Relaxed structures: P-421c Pd4Se(100) on P-3m1 CaZn2P2(10-11)

3 cells of Pd4Se(100) on 3 of CaZn2P2(10-11), with [01-1] along [2-1-1-3]; the film is strained by +1.9% and +0.4% in the plane and −1.2% along its normal. The learned potential PET-MAD placed the film on the substrate, for up to three pairs of terminations. DFT then relaxed up to 6 Å on each side of the interface, with the rest of the substrate held and the rest of the film rigid, and the same atoms of each slab alone.

The interface (24 Ca, 48 P, 60 Pd, 15 Se and 48 Zn atoms), relaxed in r2SCAN+rVV10:
195
Lattice="2.0019 7.6242 0 -12.0112 0 0 0 0 50.4" pbc="T T F"
Zn -10.01 0.919 7.14
Zn -6.006 0.919 7.14
Zn -2.003 0.919 7.14
P -8.008 2.108 7.302
P -4.005 2.108 7.302
P -0.001 2.108 7.302
Ca -10.013 4.2 7.577
Ca -6.01 4.2 7.577
Ca -2.006 4.2 7.577
P -8.012 6.285 7.722
P -4.008 6.285 7.722
P -0.005 6.285 7.722
Zn -10.012 7.332 8.591
Zn -6.008 7.332 8.591
Zn -2.005 7.332 8.591
Zn -8.007 2.478 9.714
Zn -4.003 2.478 9.714
Zn 0.001 2.478 9.714
P -10.011 3.659 10.429
P -6.007 3.659 10.429
P -2.003 3.659 10.429
Ca -8.01 5.782 10.656
Ca -4.006 5.782 10.656
Ca -0.002 5.782 10.656
P -8.01 0.268 10.908
P -4.006 0.268 10.908
P -0.002 0.268 10.908
Zn -10.009 1.433 11.574
Zn -6.006 1.433 11.574
Zn -2.002 1.433 11.574
Zn -10.009 4.094 12.811
Zn -6.006 4.094 12.811
Zn -2.002 4.094 12.811
P -8.007 5.247 13.52
P -4.004 5.247 13.52
P 0 5.247 13.52
Ca -10.009 7.364 13.736
Ca -6.006 7.364 13.736
Ca -2.002 7.364 13.736
P -10.009 1.857 13.953
P -6.006 1.857 13.953
P -2.002 1.857 13.953
Zn -8.007 3.01 14.662
Zn -4.004 3.01 14.662
Zn 0 3.01 14.662
Zn -8.007 5.671 15.899
Zn -4.004 5.671 15.899
Zn 0 5.671 15.899
P -10.009 6.824 16.607
P -6.006 6.824 16.607
P -2.002 6.824 16.607
Ca -10.009 1.317 16.824
Ca -6.006 1.317 16.824
Ca -2.002 1.317 16.824
P -8.007 3.433 17.041
P -4.004 3.433 17.041
P 0 3.433 17.041
Zn -10.009 4.587 17.75
Zn -6.006 4.587 17.75
Zn -2.002 4.587 17.75
Zn -10.009 7.248 18.987
Zn -6.006 7.248 18.987
Zn -2.002 7.248 18.987
P -10.009 0.777 19.695
P -6.006 0.777 19.695
P -2.002 0.777 19.695
Ca -8.007 2.894 19.912
Ca -4.004 2.894 19.912
Ca 0 2.894 19.912
P -10.009 5.01 20.129
P -6.006 5.01 20.129
P -2.002 5.01 20.129
Zn -8.007 6.163 20.838
Zn -4.004 6.163 20.838
Zn 0 6.163 20.838
Zn -10.009 1.201 22.075
Zn -6.006 1.201 22.075
Zn -2.002 1.201 22.075
P -8.007 2.354 22.783
P -4.004 2.354 22.783
P 0 2.354 22.783
Ca -10.009 4.471 23
Ca -6.006 4.471 23
Ca -2.002 4.471 23
P -8.007 6.587 23.217
P -4.004 6.587 23.217
P 0 6.587 23.217
Zn -8.007 0.116 23.926
Zn -4.004 0.116 23.926
Zn 0 0.116 23.926
Zn -7.989 2.794 25.149
Zn -4.001 2.743 25.164
Zn 0.03 2.768 25.16
P -1.993 3.909 25.848
P -9.989 3.909 25.883
P -5.987 3.911 25.887
Ca -7.989 6.043 26.102
Ca -3.981 6.049 26.108
Ca 0.039 6.075 26.062
P -3.964 0.521 26.315
P -7.98 0.554 26.269
P 0.029 0.565 26.31
Zn -9.976 1.695 27.044
Zn -5.943 1.657 26.985
Zn -1.988 1.691 27.05
Zn -1.923 4.543 28.077
Zn -9.946 4.419 28.244
Zn -5.893 4.362 28.253
P 0.065 5.607 28.86
P -7.964 5.57 28.968
Ca -5.917 7.609 29.008
P -3.996 5.535 29.061
Ca -11.966 0.032 29.19
P -5.891 2.108 29.389
P -2.026 2.219 29.413
Ca -1.961 7.615 29.436
P -9.958 2.145 29.49
Zn -7.793 3.41 29.876
Zn 0.038 3.415 29.911
Pd -2.566 4.287 30.481
Zn -4.837 3.542 31.053
Pd 0.372 6.088 31.134
Pd -7.867 6.257 31.239
Pd -8.543 1.371 31.263
Pd -4.807 6.056 31.329
Pd -1.781 1.264 31.491
Pd -11.143 1.447 31.54
Pd -9.767 3.939 31.46
Pd -5.864 1.217 31.643
Pd -2.179 6.407 32.138
Pd -6.982 3.822 32.24
Pd -0.725 3.729 32.303
Se -3.756 1.72 32.947
Se -6.324 7.166 32.96
Pd -3.443 4.226 33.3
Se 1.099 5.065 33.279
Pd 1.729 7.374 33.349
Pd -8.02 1.921 33.796
Pd -4.118 7.309 34.048
Pd -1.642 2.138 34.246
Pd -10.705 2.624 34.207
Pd -8.712 4.928 34.156
Pd -5.901 5.129 34.326
Pd -1.208 7.471 34.387
Pd -5.215 2.314 34.76
Pd -7.779 7.489 34.846
Pd -0.625 4.762 34.892
Se 0.055 0.9 35.513
Se -7.32 3.417 35.549
Se -2.728 5.862 35.506
Pd -10.389 6.11 36.142
Pd -3.087 3.509 36.156
Pd -7.62 0.944 36.263
Pd -2.136 0.705 36.724
Pd -9.476 3.247 36.724
Pd -4.805 5.788 36.724
Pd -4.979 0.391 36.902
Pd -0.307 2.933 36.902
Pd -7.648 5.474 36.902
Pd -10.517 0.662 37.443
Pd -5.846 3.204 37.443
Pd -1.175 5.745 37.443
Se -3.677 2.119 38.101
Se 0.994 4.661 38.101
Se -6.346 7.202 38.101
Pd -7.991 2.001 38.815
Pd -3.32 4.542 38.815
Pd 1.351 7.083 38.815
Pd -1.561 2.301 39.331
Pd -8.902 4.842 39.331
Pd -4.231 7.384 39.331
Pd -3.389 0.029 39.458
Pd -10.73 2.57 39.458
Pd -6.059 5.111 39.458
Pd -5.131 2.37 40.004
Pd -0.46 4.911 40.004
Pd -7.8 7.453 40.004
Se -0.052 0.874 40.729
Se -7.392 3.415 40.729
Se -2.721 5.957 40.729
Pd -7.631 1.084 41.551
Pd -2.96 3.625 41.551
Pd -10.3 6.166 41.551
Pd -2.204 0.815 41.876
Pd -9.544 3.356 41.876
Pd -4.873 5.898 41.876
Pd -4.964 0.429 42.057
Pd -0.293 2.97 42.057
Pd -7.633 5.511 42.057
Pd -10.365 0.747 42.483
Pd -5.694 3.288 42.483
Pd -1.022 5.83 42.483
Se -3.721 2.106 43.3
Se 0.95 4.648 43.3
Se -6.39 7.189 43.3

The strained slab of P-421c Pd4Se(100) alone (60 Pd and 15 Se atoms), relaxed in r2SCAN+rVV10:
75
Lattice="2.0019 7.6242 0 -12.0112 0 0 0 0 25.6" pbc="T T F"
Pd -7.464 1.219 6.688
Pd -2.796 3.759 6.688
Pd -10.136 6.3 6.688
Pd -1.976 0.718 7.349
Pd -9.317 3.26 7.349
Pd -4.646 5.802 7.349
Pd -4.923 0.305 7.508
Pd -0.253 2.848 7.508
Pd -7.592 5.389 7.508
Pd -10.523 0.712 7.737
Pd -5.85 3.253 7.738
Pd -1.179 5.794 7.738
Se -3.688 2.214 8.254
Se 0.983 4.756 8.255
Se -6.358 7.299 8.253
Pd -7.85 2.011 9.218
Pd -3.18 4.552 9.218
Pd 1.491 7.093 9.218
Pd -1.597 2.241 9.775
Pd -8.937 4.783 9.775
Pd -4.266 7.324 9.774
Pd -3.265 0.011 9.884
Pd -10.605 2.553 9.884
Pd -5.934 5.094 9.884
Pd -5.028 2.293 10.35
Pd -0.357 4.835 10.35
Pd -7.697 7.376 10.349
Se 0.086 0.891 11.066
Se -7.254 3.433 11.066
Se -2.583 5.974 11.066
Pd -7.63 1.019 11.787
Pd -2.959 3.56 11.787
Pd -10.299 6.101 11.787
Pd -2.07 0.732 12.272
Pd -9.41 3.274 12.272
Pd -4.739 5.815 12.272
Pd -4.913 0.418 12.45
Pd -0.242 2.96 12.45
Pd -7.582 5.501 12.45
Pd -10.451 0.689 12.991
Pd -5.78 3.23 12.991
Pd -1.109 5.772 12.991
Se -3.611 2.146 13.649
Se 1.06 4.688 13.649
Se -6.28 7.229 13.649
Pd -7.925 2.027 14.362
Pd -3.254 4.569 14.362
Pd 1.417 7.11 14.362
Pd -1.496 2.328 14.879
Pd -8.836 4.869 14.879
Pd -4.165 7.411 14.879
Pd -3.324 0.055 15.006
Pd -10.664 2.597 15.006
Pd -5.993 5.138 15.006
Pd -5.065 2.397 15.552
Pd -0.394 4.938 15.552
Pd -7.734 7.479 15.552
Se 0.014 0.901 16.277
Se -7.326 3.442 16.277
Se -2.655 5.984 16.277
Pd -7.565 1.111 17.099
Pd -2.894 3.652 17.099
Pd -10.234 6.193 17.099
Pd -2.138 0.841 17.424
Pd -9.478 3.383 17.424
Pd -4.807 5.924 17.424
Pd -4.898 0.455 17.605
Pd -0.227 2.997 17.605
Pd -7.567 5.538 17.605
Pd -10.299 0.774 18.031
Pd -5.628 3.315 18.031
Pd -0.957 5.856 18.031
Se -3.655 2.133 18.848
Se 1.016 4.675 18.848
Se -6.324 7.216 18.848

The interface (24 Ca, 48 P, 60 Pd, 15 Se and 48 Zn atoms), relaxed in r2SCAN+rVV10:
195
Lattice="2.0019 7.6242 0 -12.0112 0 0 0 0 50.4" pbc="T T F"
Zn -10.01 0.919 7.211
Zn -6.006 0.919 7.211
Zn -2.003 0.919 7.211
P -8.008 2.108 7.373
P -4.005 2.108 7.373
P -0.001 2.108 7.373
Ca -10.013 4.2 7.648
Ca -6.01 4.2 7.648
Ca -2.006 4.2 7.648
P -8.012 6.285 7.793
P -4.008 6.285 7.793
P -0.005 6.285 7.793
Zn -10.012 7.332 8.661
Zn -6.008 7.332 8.661
Zn -2.005 7.332 8.661
Zn -8.007 2.478 9.785
Zn -4.003 2.478 9.785
Zn 0.001 2.478 9.785
P -10.011 3.659 10.5
P -6.007 3.659 10.5
P -2.003 3.659 10.5
Ca -8.01 5.782 10.728
Ca -4.006 5.782 10.728
Ca -0.002 5.782 10.728
P -8.01 0.268 10.979
P -4.006 0.268 10.979
P -0.002 0.268 10.979
Zn -10.009 1.433 11.645
Zn -6.006 1.433 11.645
Zn -2.002 1.433 11.645
Zn -10.009 4.094 12.882
Zn -6.006 4.094 12.882
Zn -2.002 4.094 12.882
P -8.007 5.247 13.591
P -4.004 5.247 13.591
P 0 5.247 13.591
Ca -10.009 7.364 13.807
Ca -6.006 7.364 13.807
Ca -2.002 7.364 13.807
P -10.009 1.857 14.024
P -6.006 1.857 14.024
P -2.002 1.857 14.024
Zn -8.007 3.01 14.733
Zn -4.004 3.01 14.733
Zn 0 3.01 14.733
Zn -8.007 5.671 15.97
Zn -4.004 5.671 15.97
Zn 0 5.671 15.97
P -10.009 6.824 16.679
P -6.006 6.824 16.679
P -2.002 6.824 16.679
Ca -10.009 1.317 16.895
Ca -6.006 1.317 16.895
Ca -2.002 1.317 16.895
P -8.007 3.433 17.112
P -4.004 3.433 17.112
P 0 3.433 17.112
Zn -10.009 4.587 17.821
Zn -6.006 4.587 17.821
Zn -2.002 4.587 17.821
Zn -10.009 7.248 19.058
Zn -6.006 7.248 19.058
Zn -2.002 7.248 19.058
P -10.009 0.777 19.767
P -6.006 0.777 19.767
P -2.002 0.777 19.767
Ca -8.007 2.894 19.983
Ca -4.004 2.894 19.983
Ca 0 2.894 19.983
P -10.009 5.01 20.2
P -6.006 5.01 20.2
P -2.002 5.01 20.2
Zn -8.007 6.163 20.909
Zn -4.004 6.163 20.909
Zn 0 6.163 20.909
Zn -10.009 1.201 22.146
Zn -6.006 1.201 22.146
Zn -2.002 1.201 22.146
P -8.007 2.354 22.855
P -4.004 2.354 22.855
P 0 2.354 22.855
Ca -10.009 4.471 23.071
Ca -6.006 4.471 23.071
Ca -2.002 4.471 23.071
P -8.007 6.587 23.288
P -4.004 6.587 23.288
P 0 6.587 23.288
Zn -8.007 0.116 23.997
Zn -4.004 0.116 23.997
Zn 0 0.116 23.997
Zn -8.031 2.796 25.224
Zn -4.018 2.771 25.233
Zn 0.008 2.783 25.253
P -6.026 3.94 25.914
P -2.026 3.913 25.967
P -10.006 3.956 25.981
Ca -4.03 6.045 26.162
Ca -8.011 6.07 26.17
Ca -0.007 6.056 26.158
P -8.026 0.529 26.349
P -4.036 0.502 26.358
P 0.02 0.532 26.363
Zn -6.032 1.668 26.948
Zn -2.018 1.6 26.96
Zn -9.991 1.696 27.06
Zn -6.038 4.508 28.253
Zn -2.049 4.519 28.301
Zn -9.947 4.527 28.37
P -0.032 5.673 28.984
P -4.073 5.598 29.129
P -7.948 5.686 29.125
Ca -7.965 0.182 29.279
P -2.016 2.096 29.275
P -6.019 2.233 29.27
Ca -11.948 0.081 29.371
Ca -4.092 0.062 29.414
P -10.032 2.309 29.396
Zn -3.99 3.278 29.766
Zn -0.07 3.389 29.756
Zn -7.896 3.585 30.235
Pd -5.193 5.133 31.27
Pd -0.36 5.832 31.312
Pd -7.664 6.638 31.332
Pd -1.927 0.934 31.387
Pd -9.355 1.897 31.608
Pd -6.361 1.991 31.601
Se -1.336 3.363 32.058
Pd -3.747 2.684 32.224
Se -9.87 4.379 32.373
Pd -10.087 6.835 32.511
Se -4.769 7.244 32.489
Pd -4.383 0.111 32.594
Pd -7.489 4.346 32.841
Pd -2.87 5.143 32.797
Pd 0.201 1.892 33.105
Se -9.999 0.329 33.505
Se -0.711 6.031 33.747
Se -5.538 3.081 33.776
Pd -2.151 0.7 34.189
Pd -9.594 2.988 34.35
Pd -5.218 5.491 34.261
Pd -7.905 0.68 34.809
Pd -3.316 3.304 34.97
Pd 1.409 5.761 34.983
Pd -5.035 1.084 35.129
Pd -0.467 3.717 35.113
Pd -7.783 6.114 35.099
Pd -11.516 0.761 35.6
Pd -2.275 5.946 35.587
Pd -6.959 3.329 35.655
Se -1.673 1.92 36.3
Se -4.412 6.958 36.302
Se -9.088 4.4 36.359
Pd -9.417 2.011 36.952
Pd -4.746 4.552 36.952
Pd -0.075 7.094 36.952
Pd -3.871 1.75 37.492
Pd 0.8 4.292 37.492
Pd -6.54 6.833 37.492
Pd -6.714 1.436 37.67
Pd -2.043 3.978 37.67
Pd -9.383 6.519 37.67
Pd -0.241 1.707 38.211
Pd -7.581 4.248 38.211
Pd -2.91 6.79 38.211
Se -10.061 0.626 38.849
Se -5.39 3.168 38.849
Se -0.719 5.709 38.849
Pd -2.381 0.546 39.598
Pd -9.721 3.087 39.598
Pd -5.05 5.629 39.598
Pd -7.979 0.791 40.089
Pd -3.308 3.332 40.089
Pd 1.363 5.874 40.089
Pd -5.177 1.036 40.21
Pd -0.506 3.578 40.21
Pd -7.846 6.119 40.21
Pd -11.516 0.896 40.735
Pd -6.845 3.437 40.735
Pd -2.174 5.978 40.735
Se -1.81 1.87 41.661
Se -9.15 4.411 41.661
Se -4.479 6.952 41.661
Pd -9.419 2.048 42.247
Pd -4.748 4.589 42.247
Pd -0.077 7.131 42.247
Pd -4.073 1.937 42.514
Pd 0.598 4.479 42.514
Pd -6.742 7.02 42.514
Pd -6.728 1.552 42.671
Pd -2.057 4.094 42.671
Pd -9.397 6.635 42.671
Pd 0.012 1.73 43.201
Pd -7.328 4.272 43.201
Pd -2.657 6.813 43.201

The strained slab of P-421c Pd4Se(100) alone (60 Pd and 15 Se atoms), relaxed in r2SCAN+rVV10:
75
Lattice="2.0019 7.6242 0 -12.0112 0 0 0 0 25.6" pbc="T T F"
Se -1.785 1.878 6.796
Se -9.126 4.418 6.796
Se -4.455 6.96 6.796
Pd -9.28 2.096 7.571
Pd -4.609 4.638 7.571
Pd 0.063 7.18 7.571
Pd -3.866 1.676 8.038
Pd 0.805 4.218 8.038
Pd -6.535 6.758 8.038
Pd -6.739 1.281 8.255
Pd -2.068 3.824 8.255
Pd -9.408 6.364 8.255
Pd -0.234 1.648 8.638
Pd -7.574 4.188 8.638
Pd -2.903 6.73 8.637
Se -10.12 0.563 9.28
Se -5.449 3.105 9.28
Se -0.778 5.647 9.28
Pd -2.411 0.484 10.083
Pd -9.752 3.025 10.083
Pd -5.08 5.566 10.083
Pd -8.014 0.766 10.624
Pd -3.343 3.308 10.624
Pd 1.329 5.849 10.624
Pd -5.121 1.049 10.735
Pd -0.451 3.591 10.735
Pd -7.79 6.131 10.735
Pd -11.591 0.796 11.258
Pd -6.92 3.337 11.258
Pd -2.249 5.879 11.258
Se -1.769 1.883 11.954
Se -9.11 4.424 11.954
Se -4.439 6.965 11.954
Pd -9.47 2.002 12.611
Pd -4.799 4.543 12.611
Pd -0.128 7.085 12.611
Pd -3.924 1.742 13.151
Pd 0.747 4.283 13.151
Pd -6.593 6.824 13.151
Pd -6.767 1.427 13.329
Pd -2.096 3.969 13.329
Pd -9.436 6.51 13.329
Pd -0.294 1.698 13.87
Pd -7.634 4.24 13.87
Pd -2.963 6.781 13.87
Se -10.114 0.618 14.508
Se -5.443 3.159 14.508
Se -0.772 5.7 14.508
Pd -2.434 0.537 15.257
Pd -9.774 3.079 15.257
Pd -5.103 5.62 15.257
Pd -8.032 0.782 15.747
Pd -3.361 3.324 15.747
Pd 1.31 5.865 15.747
Pd -5.23 1.027 15.868
Pd -0.559 3.569 15.868
Pd -7.899 6.11 15.868
Pd -11.568 0.887 16.393
Pd -6.897 3.428 16.393
Pd -2.227 5.97 16.393
Se -1.862 1.861 17.32
Se -9.202 4.402 17.32
Se -4.531 6.944 17.32
Pd -9.472 2.039 17.905
Pd -4.801 4.58 17.905
Pd -0.13 7.122 17.905
Pd -4.126 1.928 18.173
Pd 0.545 4.47 18.173
Pd -6.795 7.011 18.173
Pd -6.78 1.544 18.33
Pd -2.11 4.085 18.33
Pd -9.45 6.626 18.33
Pd -0.041 1.721 18.859
Pd -7.381 4.263 18.859
Pd -2.71 6.804 18.859
